Relaxed structures from a DFT study of interstitial O near the interface of amorphous SiO2 on amorphous InGaZnO4

They can include metastable forms and reference structures, such as a clean host or a free molecule. Learned potentials proposed many of the starting structures, and made any amorphous part.

A periodic cell (Ga40In40O301Si70Zn40, charge -1, net moment 1 μB), relaxed in HSE06:
491
Lattice="11 11 0 -11 11 0 0 0 26.3236" pbc="T T T"
O -6.244 10.335 0.02
Si 9.312 10.029 0.146
Si -1.696 10.085 0.098
O 7.619 9.941 0.193
O -3.386 9.955 0.169
O 9.745 11.516 0.422
O -1.28 11.56 0.426
O -4.273 12.893 0.408
O 6.718 12.891 0.402
O 1.558 7.493 0.516
O -6.329 14.766 0.547
Zn 0.442 16.811 0.53
O 1.6 18.512 0.482
Zn 0.433 5.816 0.598
Zn 8.856 13.127 0.584
Zn -2.146 13.189 0.625
O 4.645 14.759 0.555
O -1.418 17.268 0.646
O 2.193 2.515 0.721
Ga 6.284 11.149 0.72
Ga -4.719 11.158 0.72
O 2.185 13.494 0.712
O -8.898 10.446 0.776
O 2.167 10.447 0.804
In -5.615 5.795 0.918
In 5.411 5.782 0.918
O -1.471 6.057 1.003
O -4.35 7.446 1.115
O 6.643 7.43 1.135
O -1.008 9.045 1.16
O -0.993 20.029 1.24
Ga 1.006 19.854 1.78
In -2.386 7.61 1.881
Ga 0.938 8.705 1.928
In -2.401 18.479 1.946
Zn 2.987 3.905 1.998
Zn 2.956 14.893 1.991
O -1.953 3.238 2.15
O 1.044 4.745 2.191
In -9.072 12.041 2.212
In 1.917 11.993 2.184
O -1.957 14.289 2.198
O 1.022 15.737 2.17
O -4.926 10.786 2.482
O 6.023 10.816 2.481
O 4.313 5.404 2.676
O 4.3 16.42 2.67
O -8.153 8.532 2.763
O 2.726 8.461 2.847
Zn -6.335 9.405 2.751
Zn 4.627 9.395 2.762
Ga -0.328 3.626 2.863
Ga -0.294 14.585 2.88
O -0.028 7.475 3.09
O 0.75 10.228 3.122
O -10.196 10.349 3.066
O 0.396 12.932 3.215
O -5.001 13.851 3.216
O 5.972 13.864 3.19
O 0.43 18.731 3.245
O 0.439 2.042 3.322
O 3.5 10.948 3.361
O -7.476 10.972 3.357
Zn 7.839 13.529 3.441
O -7.884 13.56 3.439
O -1.336 17.397 3.425
Zn -3.13 13.549 3.514
O 3.085 13.554 3.461
O -2.831 8.571 3.652
O 8.09 8.615 3.682
Zn 3.612 18.018 3.744
Zn 3.668 6.99 3.766
Ga -5.451 15.522 3.815
Ga 5.532 15.534 3.802
O -3.991 5.621 3.921
Zn 0.805 5.904 3.92
Zn -3.563 10.332 3.866
Zn 7.406 10.35 3.857
O -4.02 16.649 3.942
Zn 0.711 16.881 3.91
In -5.957 12.214 4.032
In 5.021 12.227 4.018
Ga -8.754 9.832 4.114
Ga 2.237 9.845 4.161
O 8.542 11.894 4.223
O -5.862 8.208 4.302
O 5.114 8.23 4.299
O -2.439 11.88 4.255
O -0.665 4.543 4.493
In -0.373 0.619 4.627
O -0.525 15.27 4.627
In -0.36 11.633 4.659
In -1.109 19.123 4.739
In -1.044 8.169 4.773
Zn -4.16 7.409 4.854
Zn 6.838 7.434 4.886
O 2.387 17.12 4.927
O 2.42 6.136 4.955
Ga -8.471 13.205 5.162
Ga 2.554 13.213 5.201
In -2.432 16.044 5.22
O -4.818 10.904 5.274
O 6.152 10.933 5.275
In -2.605 4.958 5.388
O -9.294 11.569 5.395
O 1.724 11.575 5.405
O -6.248 15.573 5.472
O 4.753 15.594 5.467
O 7.278 14.19 5.601
O -3.632 14.257 5.607
O -8.415 9.008 5.683
O 2.61 9.027 5.723
O -0.464 9.847 5.714
O -0.512 20.832 5.661
O -2.414 6.97 5.822
O -6.784 12.861 5.889
O 4.248 12.892 5.913
Zn -5.927 9.325 5.977
Zn 5.058 9.351 5.988
O -2.47 17.989 5.972
O 0.189 7.022 6.109
O 0.139 18.011 6.117
O 1.844 3.565 6.248
O -0.91 1.869 6.294
Zn -0.145 3.658 6.312
Ga 3.143 4.965 6.316
In 7.914 12.271 6.341
O 1.895 14.544 6.341
Ga 3.136 15.999 6.276
In -3.053 12.3 6.369
O -0.883 12.787 6.378
Ga 1.894 7.53 6.527
Zn -0.143 14.596 6.476
Ga 1.843 18.524 6.493
Ga -5.292 14.588 6.738
Ga 5.643 14.549 6.757
O -4.762 7.969 6.983
O 6.196 8.002 6.997
In -9.008 10.495 7.227
O -1.549 4.802 7.287
In 1.991 10.496 7.264
O -1.587 15.801 7.305
O 2.955 17.389 7.441
O 2.994 6.385 7.462
Ga -0.983 6.639 7.515
O -6.758 10.175 7.537
O -2.833 10.55 7.481
O 8.157 10.546 7.458
Ga -1.053 17.66 7.516
Zn -0.974 20.843 7.54
Zn -0.967 9.853 7.586
O 4.23 10.177 7.572
Ga -6.508 12.006 7.617
O -4.879 12.886 7.575
O 6.123 12.856 7.611
O -4.396 4.935 7.682
Ga 4.495 11.997 7.656
O -4.47 15.944 7.767
Ga -3.467 8.876 7.898
Ga 7.526 8.875 7.898
O -7.039 14.889 7.895
O 4.019 14.906 7.92
O 1.587 8.625 8.189
O -8.267 12.259 8.186
O 2.731 12.274 8.189
O 1.589 19.64 8.175
Zn -0.648 1.659 8.317
O -1.778 8.144 8.255
O -1.784 19.181 8.322
Zn -5.278 6.643 8.406
Zn 5.682 6.669 8.407
O -10.701 10.984 8.42
Zn -0.665 12.632 8.413
O 8.481 13.245 8.449
Ga 2.384 14.044 8.421
Ga 2.378 3.016 8.467
O 0.314 10.972 8.483
O -2.529 13.253 8.464
Ga -3.032 4.042 8.602
Ga -3.019 15.074 8.576
O 0.535 14.273 8.73
O 0.55 3.254 8.753
O 0.359 6.171 8.797
O 0.333 17.199 8.796
In 2.288 6.977 9.409
Ga -4.204 12.518 9.384
Ga 6.808 12.499 9.396
In 2.282 17.983 9.387
O -6.649 7.65 9.496
O 4.339 7.661 9.524
O -4.163 9.128 9.602
O 6.83 9.151 9.603
O -5.969 11.73 9.641
Ga -0.217 4.682 9.666
In -6.262 9.638 9.664
In 4.741 9.642 9.707
O 5.02 11.736 9.682
Ga -0.229 15.708 9.654
Zn -6.174 15.107 9.788
Zn 4.815 15.087 9.824
O -2.049 4.891 9.935
O -4.387 14.322 9.94
O 6.619 14.319 9.934
Zn 0.91 9.644 9.997
O -2.059 15.887 9.953
Zn 0.905 20.642 9.951
O 3.089 14.034 10.24
O -7.881 14.022 10.257
O -4.696 6.153 10.439
O -4.696 17.176 10.46
O 3.499 5.566 10.572
O 3.49 16.575 10.569
O -8.135 10.128 10.731
O 2.851 10.133 10.752
O -3.353 11.744 10.825
O 7.665 11.735 10.832
In -2.675 9.729 10.888
In 8.35 9.7 10.876
O -0.709 10.35 10.874
O 10.309 10.352 10.852
In -7.842 12.123 10.993
In 3.143 12.135 10.987
O 1.385 8 11.107
O 1.388 19.005 11.093
Ga -3.062 5.838 11.222
Ga -3.066 16.846 11.231
O 0.541 4.969 11.331
Ga -6.22 6.747 11.308
Ga 4.779 6.743 11.329
O 0.528 15.972 11.324
O -1.22 2.505 11.454
Zn 2.38 4.286 11.527
O -1.228 13.494 11.453
Zn 2.365 15.299 11.519
O -2.003 7.254 11.688
O -2.004 18.268 11.684
In -3.259 13.676 11.79
In 7.751 13.666 11.802
Ga -0.403 0.892 11.852
Ga -0.411 11.889 11.877
O 1.294 1.579 11.997
O 1.285 12.578 12.003
O -6.255 8.481 12.074
O 4.741 8.488 12.083
In 0.133 17.905 12.344
In 0.132 6.9 12.356
O -5.261 13.5 12.372
O 5.74 13.503 12.359
Zn -0.413 3.83 12.629
O -3.392 4.633 12.579
Zn -0.429 14.833 12.62
O -3.392 15.636 12.587
In -8.303 8.914 12.711
In 2.697 8.915 12.73
O -3.434 9.489 12.8
O 7.57 9.488 12.792
O 4.571 5.707 13.083
O -7.376 12.133 13.065
O 3.622 12.143 13.058
O 4.575 16.708 13.074
O 2.197 6.855 13.395
O -1.064 11.034 13.442
O 9.945 11.036 13.42
O 2.198 17.857 13.385
O 2.465 4.166 13.463
Zn -2.487 7.91 13.52
Ga -5.245 9.194 13.529
Ga 5.758 9.201 13.53
Si 5.13 12.543 13.541
O 2.465 15.171 13.454
Zn -2.484 18.915 13.525
Si -5.871 12.539 13.552
O -0.739 5.485 13.668
O -0.596 8.374 13.714
O -5.064 11.13 13.685
O 5.937 11.135 13.675
Zn -3.087 11.207 13.738
Zn 7.921 11.204 13.716
O -0.744 16.491 13.659
O -0.59 19.378 13.707
O -9.618 10.119 13.762
O 1.374 10.116 13.772
Si 3.124 5.618 13.901
In -5.031 15.222 13.892
In 5.968 15.228 13.885
Si 3.128 16.623 13.893
In 1.927 2.053 14
O -2.76 13.095 14.009
In 1.928 13.068 13.997
O 8.245 13.09 14.009
O -0.121 2.676 14.161
Si -0.157 9.862 14.165
O -0.126 13.68 14.155
Si -0.151 20.868 14.152
O -4.312 7.783 14.419
O 6.686 7.789 14.419
O -6.907 9.213 14.522
O 4.093 9.224 14.527
O -5.882 13.545 14.788
O 5.123 13.548 14.777
Si -1.517 2.534 14.98
Si -1.52 13.537 14.977
Si -1.229 5.439 15.204
Si -1.23 16.443 15.196
O -2.328 6.629 15.431
O -2.33 17.633 15.424
O -1.895 4.01 15.545
O -4.638 5.317 15.512
O 3.422 5.633 15.491
O -1.894 15.014 15.543
O -4.641 16.322 15.514
O 3.424 16.636 15.484
Si -3.971 6.733 15.625
Si -3.974 17.738 15.623
O -0.629 10.008 15.726
O -0.625 21.016 15.713
O -8.893 12.98 15.975
O 2.121 12.995 15.969
Si -6.93 9.68 16.084
Si 4.072 9.691 16.09
O 0.044 16.678 16.143
O -1.269 1.534 16.221
O 0.044 5.671 16.153
O -1.272 12.533 16.215
O -5.611 10.587 16.297
O 5.393 10.594 16.299
O -8.242 10.495 16.522
O 2.76 10.507 16.529
O -3.096 10.76 16.498
O 7.908 10.762 16.497
Si -1.49 10.998 16.662
Si 9.515 10.996 16.66
Si 3.604 5.118 17.018
Si 3.601 16.118 17.01
O -4.326 7.392 17.054
O 6.674 7.396 17.053
O -6.76 8.444 17.094
O 4.242 8.454 17.098
Si -8.521 11.979 17.146
Si 2.481 11.995 17.145
O -6.598 14.739 17.082
O 4.398 14.738 17.07
Si -4.484 11.18 17.26
Si 6.523 11.186 17.259
O -4.681 12.779 17.404
O 6.32 12.784 17.402
O 2.108 4.955 17.64
Si 0.589 5.502 17.647
O 2.105 15.963 17.633
Si 0.585 16.507 17.638
Si -5.72 7.49 17.871
Si 5.282 7.498 17.873
Si -6.034 13.516 17.94
Si 4.969 13.525 17.938
O 4.47 6.114 17.961
O -7.204 12.407 18.004
O 3.794 12.419 18.013
O 4.47 17.105 17.962
O 9.945 10.744 18.186
O -1.062 10.754 18.189
O -9.708 11.899 18.241
O 1.278 11.929 18.224
O 0.563 6.988 18.297
O 0.55 17.99 18.294
O -0.389 4.53 18.502
O -0.392 15.53 18.49
O -4.542 10.537 18.744
O 6.475 10.543 18.743
Si -0.061 0.682 19.06
Si -0.066 11.699 19.052
O -0.894 2.048 19.292
O -5.256 8.072 19.319
O 5.75 8.082 19.32
O -0.912 13.057 19.297
O -5.647 14.062 19.422
O 5.366 14.084 19.412
O 2.601 8.118 19.601
O 2.585 19.103 19.605
Si 1.169 7.372 19.727
Si 1.147 18.369 19.729
Si -0.654 3.559 19.764
Si -0.642 14.567 19.76
Si -5.138 9.593 19.901
Si 5.879 9.603 19.904
O -6.664 9.941 20.336
O 4.353 9.96 20.332
O 3.101 3.921 20.445
O 3.142 14.993 20.445
O 0.181 8.373 20.521
O -10.727 11.001 20.477
O 0.286 11.011 20.459
O 0.161 19.37 20.524
O 1.395 6.013 20.555
O 1.356 17.009 20.56
O 0.636 3.521 20.72
O -1.899 4.076 20.681
O 0.674 14.501 20.679
Si -6.314 14.812 20.665
Si 4.723 14.829 20.671
O -1.867 15.112 20.694
O 5.196 5.34 20.833
Si -7.675 8.806 20.867
Si 3.338 8.829 20.861
O 5.287 16.337 20.872
Si 1.784 4.556 21.099
Si 1.792 15.56 21.089
O -4.279 9.759 21.248
Si 0.619 9.711 21.337
O 6.739 9.774 21.25
Si 0.605 20.697 21.354
O -6.952 7.631 21.732
O 4.056 7.66 21.736
O -8.822 9.557 21.722
O 2.191 9.582 21.711
Si 5.01 6.394 22.039
O -6.024 13.999 22.028
O 4.987 13.971 22.012
Si -5.981 6.385 22.071
Si -2.178 3.953 22.27
O 6.505 6.914 22.306
Si -2.16 14.943 22.275
O -4.529 6.956 22.438
O -3.45 14.019 22.515
O 7.553 14.008 22.542
O 1.945 4.727 22.688
O -0.162 9.802 22.723
O 1.926 15.706 22.68
O -0.169 20.78 22.748
O -2.101 8.034 22.841
Si 6.769 10.337 22.786
Si -4.234 10.355 22.769
O -4.913 11.819 22.859
O 6.097 11.805 22.896
O -2.1 19.007 22.864
O -0.843 3.431 23.01
O -2.465 5.407 22.969
Si -4.876 13.415 22.991
Si 6.123 13.404 23.002
O -0.836 14.377 22.995
O -2.449 16.386 23.032
O -2.652 10.6 23.063
O 8.348 10.569 23.113
Si -3.14 6.868 23.212
Si -3.174 17.862 23.19
O 4.39 5.577 23.321
O 4.373 16.536 23.316
Si -1.563 9.468 23.404
Si -1.562 20.435 23.446
O 6.111 9.317 23.823
O -4.882 9.363 23.839
Si 2.943 5.07 23.893
Si 2.919 16.049 23.887
O -5.196 13.871 24.512
O 5.784 13.877 24.515
Si -0.434 3.464 24.58
Si -0.394 14.397 24.563
O 2.376 6.348 24.724
O 2.382 17.356 24.691
O 0.743 2.39 24.834
O 2.986 3.704 24.779
O -3.4 6.9 24.819
O 0.759 13.29 24.801
O 2.966 14.689 24.776
O -3.532 17.873 24.768
O -8.137 9.097 25.043
O -1.316 9.432 24.987
O -1.312 20.372 25.029
O 2.843 9.081 25.069
O -8.024 11.933 25.104
O 3.021 11.918 25.103
O -0.013 15.867 25.121
O -0.121 4.956 25.173
O -1.859 3.182 25.334
O -1.83 14.157 25.321
Si 2.257 2.384 25.428
Si 2.262 13.351 25.42
In -2.294 16.247 25.518
In -4.798 8.437 25.623
In 6.197 8.431 25.641
In -2.304 5.263 25.668
Si 2.763 7.577 25.711
Si 2.783 18.584 25.669
Si -7.836 10.486 25.867
Si 3.187 10.474 25.875
O -6.662 7.272 26.13
Si -5.026 14.212 26.084
Si 5.947 14.209 26.089
O 4.306 7.271 26.194
O -4.131 4.55 26.312
O 4.788 10.295 26.32
O -4.086 15.535 26.306

A periodic cell (Ga40In40O301Si70Zn40, charge -2), relaxed in HSE06:
491
Lattice="11 11 0 -11 11 0 0 0 26.3236" pbc="T T T"
O -4.144 4.539 0.013
O -6.253 10.346 0.008
O 4.745 10.288 0.003
Si 9.221 9.979 0.132
Si -1.712 10.079 0.102
O -3.402 9.947 0.168
O 7.543 9.911 0.155
O 9.665 11.46 0.408
O -1.3 11.558 0.409
O -4.274 12.886 0.404
O 6.694 12.877 0.397
O 1.549 7.491 0.512
O -6.339 14.738 0.544
O 4.62 14.752 0.534
Zn 0.431 16.807 0.498
O 1.518 18.553 0.452
Zn 0.42 5.824 0.619
Zn 8.854 13.106 0.585
Ga 6.243 11.14 0.714
Ga -4.729 11.157 0.725
Zn -2.14 13.193 0.663
O 2.185 13.483 0.71
O -1.437 17.229 0.688
O 2.204 2.479 0.754
O -8.938 10.419 0.756
O 2.126 10.429 0.798
In 5.363 5.75 0.914
In -5.632 5.795 0.924
O -1.482 6.066 1.025
O -4.361 7.443 1.123
O 6.61 7.376 1.136
O -1.022 9.047 1.169
O -1.098 19.979 1.239
Ga 0.778 19.948 1.641
In -2.403 7.618 1.9
Ga 0.951 8.71 1.928
Zn 2.961 3.889 2.022
Zn 2.973 14.88 1.996
O -1.941 3.246 2.128
O 1.033 15.751 2.137
In -2.5 18.259 2.079
O 1.053 4.758 2.193
In 1.923 11.983 2.185
O -1.954 14.308 2.218
In -9.006 12.008 2.286
O -4.895 10.805 2.496
O 6.036 10.792 2.479
O -7.802 8.376 2.592
O 4.287 5.379 2.68
O 4.358 16.349 2.684
O 2.748 8.455 2.843
Zn -6.206 9.386 2.805
Zn 4.65 9.377 2.775
Ga -0.319 3.633 2.86
Ga -0.273 14.596 2.898
O -10.19 10.417 3.001
O -0.001 7.476 3.092
O 0.762 10.216 3.134
O 0.378 12.909 3.16
O 5.995 13.83 3.18
O 0.461 2.074 3.318
O 3.515 10.943 3.35
O -5.008 13.824 3.252
O 0.738 19 3.314
O -7.524 10.869 3.424
Zn 7.863 13.504 3.412
O -7.853 13.548 3.466
O 3.082 13.545 3.463
Zn -3.129 13.569 3.548
O -1.304 17.32 3.525
O -2.806 8.583 3.674
O 8.09 8.575 3.688
Zn 0.741 17.038 3.731
Zn 3.689 6.982 3.771
Ga -8.817 9.393 3.834
Zn 7.447 10.326 3.841
Ga -5.443 15.513 3.809
Ga 5.596 15.497 3.825
Zn 3.754 17.95 3.761
O -3.949 5.61 3.942
Zn 0.825 5.907 3.941
Zn -3.532 10.349 3.894
O -4.039 16.682 3.879
In -6.009 12.173 4.043
In 5.042 12.206 4.025
Ga 2.256 9.84 4.158
O 8.556 11.887 4.194
O 5.124 8.224 4.318
O -2.416 11.897 4.271
O -5.777 8.179 4.401
O -0.644 4.553 4.494
In -0.337 0.634 4.616
In -0.34 11.659 4.666
O -0.482 15.169 4.651
In -1.035 19.109 4.67
In -1.01 8.182 4.772
Zn -4.103 7.394 4.93
Zn 6.851 7.433 4.948
O 2.397 17.124 4.864
O 2.444 6.147 4.973
In -2.333 16.114 5.081
Ga -8.471 13.246 5.195
Ga 2.577 13.217 5.211
O -4.794 10.924 5.285
O 6.187 10.918 5.269
In -2.573 4.938 5.405
O 1.738 11.585 5.406
O -9.407 11.742 5.518
O -6.217 15.593 5.479
O 4.762 15.585 5.468
O -8.47 9.034 5.594
O 7.27 14.195 5.597
O -3.575 14.313 5.599
O -0.615 20.854 5.624
O 2.633 9.046 5.728
O -0.458 9.866 5.719
O -2.36 6.96 5.839
O -6.787 12.868 5.904
O 4.266 12.873 5.913
Zn -5.897 9.338 5.987
Zn 5.065 9.358 5.994
O -2.447 18.002 5.992
O 0.221 7.041 6.113
O 0.161 18.049 6.124
Ga 3.122 16.022 6.216
O -0.964 1.901 6.282
O 1.863 3.622 6.286
Zn -0.122 3.652 6.317
Ga 3.185 4.989 6.346
In 7.912 12.261 6.314
In -3.028 12.326 6.373
O -0.858 12.769 6.411
O 1.929 14.544 6.364
Ga 1.926 7.544 6.531
Zn -0.14 14.599 6.493
Ga 1.865 18.558 6.471
Ga -5.223 14.621 6.719
Ga 5.654 14.564 6.779
O -4.719 7.976 7.029
O 6.206 8.013 7.001
In -8.993 10.526 7.15
O -1.52 4.806 7.302
In 2.007 10.514 7.269
O -1.554 15.819 7.324
O 2.967 17.392 7.405
O 3.048 6.426 7.472
Ga -0.965 6.654 7.508
O -6.75 10.191 7.513
O -2.824 10.582 7.521
O 8.136 10.585 7.516
Ga -1.058 17.688 7.488
Zn -0.984 20.861 7.509
Zn -0.953 9.886 7.588
O 4.247 10.188 7.581
Ga -6.49 12.029 7.618
O -4.853 12.918 7.557
O 6.147 12.861 7.613
O -4.363 4.942 7.687
Ga 4.517 12.008 7.674
O -4.46 15.967 7.793
Ga -3.436 8.896 7.931
Ga 7.538 8.887 7.904
O -7.023 14.909 7.903
O 4.063 14.903 7.944
O 1.607 8.641 8.193
O -8.242 12.256 8.243
O 2.751 12.285 8.203
O 1.657 19.672 8.153
Zn -0.636 1.656 8.287
O -1.744 8.165 8.264
O -1.772 19.207 8.336
Zn -5.24 6.644 8.422
Zn 5.683 6.685 8.415
O -10.691 10.98 8.387
Zn -0.64 12.65 8.436
Ga 2.412 14.064 8.413
Ga 2.394 3.025 8.458
O 0.337 10.984 8.502
O -2.505 13.277 8.472
O 8.504 13.251 8.481
Ga -3.008 4.043 8.612
Ga -2.978 15.107 8.553
O 0.562 14.293 8.739
O 0.563 3.248 8.763
O 0.383 6.176 8.793
O 0.345 17.243 8.795
In 2.301 6.991 9.414
Ga -4.171 12.536 9.369
Ga 6.857 12.487 9.388
In 2.302 17.994 9.36
O -6.63 7.654 9.491
O 4.35 7.676 9.54
O -4.152 9.128 9.628
O 6.836 9.131 9.614
In -6.255 9.647 9.627
O -5.928 11.734 9.614
Ga -0.216 15.743 9.63
Ga -0.201 4.686 9.658
In 4.758 9.654 9.714
O 5.049 11.743 9.687
Zn -6.15 15.12 9.775
Zn 4.835 15.08 9.834
O -2.033 4.903 9.944
O -4.367 14.331 9.942
O 6.639 14.313 9.942
Zn 0.925 20.651 9.896
Zn 0.92 9.652 9.998
O -2.044 15.894 9.967
O 3.102 14.043 10.249
O -7.859 14.043 10.259
O -4.687 6.149 10.447
O -4.695 17.176 10.473
O 3.5 5.585 10.579
O 3.495 16.588 10.565
O -8.106 10.133 10.723
O 2.866 10.142 10.761
O 10.33 10.344 10.832
O -3.337 11.761 10.828
In 8.379 9.67 10.86
In -2.667 9.751 10.897
O -0.698 10.355 10.886
O 7.685 11.721 10.852
In -7.841 12.132 10.949
In 3.153 12.144 10.984
O 1.39 8.012 11.114
O 1.403 19.021 11.078
Ga -3.051 5.841 11.23
Ga -3.06 16.854 11.23
O 0.549 4.976 11.33
Ga -6.216 6.755 11.302
Ga 4.783 6.75 11.335
O 0.532 15.986 11.316
O -1.213 2.511 11.454
Zn 2.391 4.294 11.526
O -1.216 13.499 11.461
Zn 2.367 15.314 11.511
O -1.994 7.256 11.699
O -1.998 18.283 11.676
Ga -0.398 0.891 11.82
In -3.248 13.7 11.774
In 7.758 13.676 11.791
Ga -0.403 11.896 11.883
O 1.299 1.577 11.977
O 1.295 12.578 12.007
O -6.25 8.476 12.084
O 4.743 8.489 12.097
In 0.145 17.917 12.324
In 0.137 6.902 12.357
O -5.243 13.514 12.38
O 5.75 13.507 12.368
Zn -0.397 3.828 12.626
O -3.385 4.637 12.587
Zn -0.418 14.845 12.613
O -3.379 15.652 12.596
In -8.3 8.927 12.686
In 2.7 8.922 12.731
O -3.429 9.498 12.807
O 7.572 9.479 12.777
O -7.37 12.142 13.035
O 4.572 5.708 13.093
O 3.629 12.148 13.061
O 4.578 16.706 13.076
O 2.198 6.858 13.401
O -1.059 11.04 13.449
O 9.955 11.039 13.396
O 2.204 17.865 13.379
O 2.462 4.167 13.464
Zn -2.483 7.918 13.523
Ga -5.242 9.198 13.529
Ga 5.766 9.204 13.533
Si -5.871 12.546 13.543
Si 5.137 12.544 13.546
O 2.463 15.178 13.451
Zn -2.475 18.919 13.524
Zn 7.929 11.213 13.639
O -0.732 5.482 13.669
O -0.591 8.377 13.721
O -5.066 11.137 13.685
O 5.944 11.135 13.675
Zn -3.089 11.224 13.722
O -0.735 16.503 13.655
O -0.58 19.382 13.695
O -9.609 10.127 13.763
O 1.379 10.117 13.782
Si 3.123 5.618 13.903
In -5.027 15.222 13.888
In 5.97 15.229 13.882
Si 3.128 16.629 13.888
In 1.931 2.039 13.98
O -2.755 13.104 14.01
In 1.935 13.077 13.993
O 8.25 13.086 14
Si -0.146 20.874 14.137
O -0.114 2.673 14.162
Si -0.154 9.865 14.168
O -0.119 13.69 14.155
O -4.304 7.791 14.428
O 6.695 7.797 14.428
O -6.905 9.22 14.522
O 4.099 9.226 14.534
O -5.896 13.546 14.784
O 5.129 13.547 14.784
Si -1.514 2.526 14.971
Si -1.514 13.543 14.974
Si -1.229 5.43 15.201
Si -1.223 16.448 15.189
O -2.325 6.62 15.436
O -2.324 17.636 15.427
O -1.897 4.001 15.539
O -4.642 5.321 15.512
O 3.415 5.635 15.496
O -1.886 15.02 15.542
O -4.636 16.322 15.512
O 3.417 16.64 15.483
Si -3.968 6.733 15.626
Si -3.968 17.738 15.625
O -0.628 10.01 15.73
O -0.636 21.017 15.695
O -8.893 12.965 15.961
O 2.12 12.99 15.969
Si -6.93 9.678 16.083
Si 4.074 9.692 16.094
O 0.049 16.679 16.143
O -1.275 1.528 16.217
O 0.042 5.656 16.157
O -1.271 12.537 16.215
O -5.614 10.588 16.303
O 5.389 10.603 16.307
O -8.245 10.485 16.532
O 2.76 10.503 16.538
O -3.097 10.762 16.507
O 7.905 10.753 16.529
Si -1.491 11.002 16.661
Si 9.511 10.991 16.655
Si 3.6 5.117 17.019
Si 3.598 16.119 17.007
O -4.322 7.386 17.06
O 6.677 7.388 17.06
O -6.757 8.439 17.089
O 4.248 8.456 17.105
Si -8.523 11.975 17.14
Si 2.48 11.993 17.146
O -6.598 14.74 17.083
O 4.393 14.738 17.068
Si -4.486 11.181 17.265
Si 6.519 11.188 17.273
O -4.681 12.779 17.408
O 6.319 12.786 17.416
O 2.106 4.95 17.647
Si 0.583 5.486 17.65
O 2.104 15.965 17.638
Si 0.583 16.506 17.638
Si -5.72 7.487 17.869
Si 5.283 7.493 17.876
Si -6.037 13.515 17.938
Si 4.964 13.528 17.94
O 4.466 6.112 17.964
O -7.207 12.406 17.999
O 3.79 12.422 18.017
O 4.468 17.104 17.962
O 9.962 10.729 18.176
O -1.064 10.754 18.189
O -9.706 11.908 18.243
O 1.279 11.926 18.227
O 0.545 6.969 18.305
O 0.541 17.989 18.296
O -0.391 4.509 18.505
O -0.393 15.528 18.491
O -4.549 10.537 18.75
O 6.451 10.544 18.758
Si -0.059 0.672 19.056
Si -0.066 11.693 19.052
O -0.906 2.03 19.292
O -5.265 8.072 19.319
O 5.747 8.074 19.326
O -0.909 13.052 19.298
O -5.655 14.056 19.423
O 5.355 14.093 19.413
O 2.582 8.093 19.61
O 2.573 19.111 19.607
Si 1.147 7.353 19.737
Si 1.14 18.368 19.73
Si -0.66 3.54 19.767
Si -0.649 14.564 19.759
Si -5.148 9.591 19.904
Si 5.861 9.595 19.912
O -6.674 9.942 20.34
O 4.331 9.939 20.339
O 3.088 3.921 20.435
O 0.16 8.361 20.523
O -10.73 10.992 20.476
O 0.282 11 20.459
O 3.129 14.979 20.468
O 0.15 19.362 20.531
O 1.362 5.995 20.571
O 1.358 17.008 20.555
O 0.632 3.493 20.72
O -1.899 4.062 20.689
O 0.66 14.505 20.689
Si -6.329 14.799 20.667
Si 4.713 14.827 20.679
O -1.883 15.097 20.685
O 5.187 5.324 20.846
Si -7.686 8.808 20.872
Si 3.319 8.806 20.869
O 5.267 16.339 20.878
Si 1.77 4.537 21.103
Si 1.779 15.561 21.1
O -4.29 9.749 21.251
Si 0.602 9.698 21.34
O 6.716 9.766 21.26
Si 0.591 20.691 21.361
O -6.965 7.633 21.735
O 4.034 7.638 21.744
O -8.835 9.554 21.73
O 2.171 9.561 21.718
O -6.053 13.975 22.026
O 4.994 13.968 22.014
Si -6 6.384 22.081
Si 4.993 6.376 22.051
Si -2.18 3.941 22.278
O 6.483 6.906 22.317
Si -2.184 14.924 22.265
O -4.546 6.946 22.449
O -3.479 14.004 22.495
O 7.561 13.98 22.543
O 1.938 4.696 22.691
O -0.184 9.792 22.723
O 1.898 15.722 22.69
Si -4.25 10.339 22.776
Si 6.742 10.322 22.799
O -2.114 18.989 22.837
O -0.192 20.773 22.751
O -2.117 8.019 22.852
O -4.932 11.802 22.861
O 6.08 11.795 22.908
O -0.842 3.431 23.025
O -2.485 5.393 22.965
Si -4.898 13.398 22.988
Si 6.124 13.395 23.007
O -0.869 14.348 22.993
O -2.47 16.369 23.012
O 8.323 10.548 23.123
O -2.669 10.587 23.07
Si -3.157 6.853 23.226
Si -3.184 17.844 23.181
O 4.374 5.555 23.332
O 4.344 16.539 23.32
Si 9.414 9.412 23.442
Si -1.581 9.455 23.412
O -4.895 9.342 23.841
O 6.076 9.3 23.827
Si 2.924 5.05 23.903
Si 2.896 16.047 23.901
O -5.21 13.859 24.506
O 5.787 13.883 24.513
Si -0.448 3.464 24.601
Si -0.427 14.387 24.562
O 2.349 6.34 24.71
O 2.355 17.334 24.731
O 2.96 3.695 24.802
O -3.419 6.883 24.831
O 0.735 13.294 24.809
O 2.947 14.671 24.762
O -3.527 17.864 24.762
O 0.723 2.389 24.876
O -8.133 9.084 25.034
O -1.327 9.419 24.993
O -1.355 20.321 25.027
O 2.817 9.071 25.057
O -8.046 11.921 25.107
O 2.984 11.901 25.094
O -0.057 15.872 25.096
O -0.143 4.957 25.192
O -1.878 3.177 25.341
O -1.852 14.147 25.333
Si 2.242 13.342 25.42
Si 2.243 2.368 25.462
In -2.31 16.24 25.532
In -4.832 8.436 25.639
In 6.172 8.394 25.642
In -2.32 5.258 25.703
Si 2.741 7.568 25.698
Si 2.756 18.586 25.692
Si -7.853 10.472 25.871
Si 3.151 10.461 25.872
O -6.684 7.253 26.124
Si -5.032 14.197 26.08
Si 5.933 14.203 26.093
O 4.286 7.252 26.17
O -4.106 15.529 26.296
